Relaxed structures: Fm-3m NaCl(110) on R-3m SrCN2(01-12)

1 cell of NaCl(110) on 1 of SrCN2(01-12), with [1-10] along [2-1-10]; the film is strained by +0.7% and −0.3% in the plane and −0.1% along its normal. The learned potential PET-MAD placed the film on the substrate, for up to three pairs of terminations. DFT then relaxed up to 6 Å on each side of the interface, with the rest of the substrate held and the rest of the film rigid, and the same atoms of each slab alone.

The interface (6 C, 10 Cl, 12 N, 10 Na and 6 Sr atoms), relaxed in r2SCAN+rVV10:
44
Lattice="3.9522 0 0 0 5.533 0 0 0 50.4" pbc="T T F"
N 0.002 2.302 7.052
C 0.003 1.136 7.405
Sr 1.979 3.843 7.449
N 0.003 5.491 7.788
N 1.975 3.756 10.012
Sr 0.001 5.396 10.449
C 1.975 2.625 10.488
N 1.976 1.496 10.968
N 0 5.188 13.081
Sr 1.976 1.298 13.589
C 0 4.065 13.589
N 0 2.942 14.098
N 1.976 1.066 16.199
Sr 0 2.71 16.708
C 1.976 5.476 16.708
N 1.976 4.354 17.216
N 0.003 2.493 19.319
C 0.004 1.383 19.849
Sr 1.979 4.153 19.826
N 0.005 0.27 20.375
N 1.992 3.9 22.389
C 1.987 2.784 22.909
Sr 3.945 0.001 22.966
N 1.977 1.675 23.442
Na 1.27 2.048 25.713
Cl 1.035 4.785 25.695
Cl 3.172 2.032 27.631
Na 3.078 4.8 27.626
Na 1.173 2.035 29.613
Cl 1.146 4.802 29.606
Cl 3.135 2.036 31.575
Na 3.135 4.803 31.575
Na 1.159 2.036 33.535
Cl 1.159 4.803 33.535
Cl 3.135 2.036 35.494
Na 3.135 4.803 35.494
Na 1.159 2.036 37.454
Cl 1.159 4.803 37.454
Cl 3.136 2.036 39.431
Na 3.131 4.803 39.382
Na 1.165 2.039 41.447
Cl 1.158 4.804 41.351
Na 3.13 4.806 43.156
Cl 3.14 2.036 43.358

The strained slab of Fm-3m NaCl(110) alone (10 Cl and 10 Na atoms), relaxed in r2SCAN+rVV10:
20
Lattice="3.9522 0 0 0 5.533 0 0 0 30.72" pbc="T T F"
Cl 1.182 4.809 6.516
Na 1.169 2.047 6.716
Na 3.159 4.813 8.419
Cl 3.147 2.043 8.526
Cl 1.173 4.808 10.447
Na 1.172 2.04 10.493
Cl 3.147 2.041 12.421
Na 3.147 4.807 12.421
Na 1.171 2.041 14.381
Cl 1.171 4.807 14.381
Cl 3.147 2.041 16.34
Na 3.147 4.807 16.34
Na 1.171 2.041 18.3
Cl 1.171 4.807 18.3
Na 3.143 4.808 20.228
Cl 3.148 2.041 20.277
Cl 1.17 4.808 22.197
Na 1.177 2.043 22.293
Na 3.143 4.81 24.002
Cl 3.152 2.041 24.204
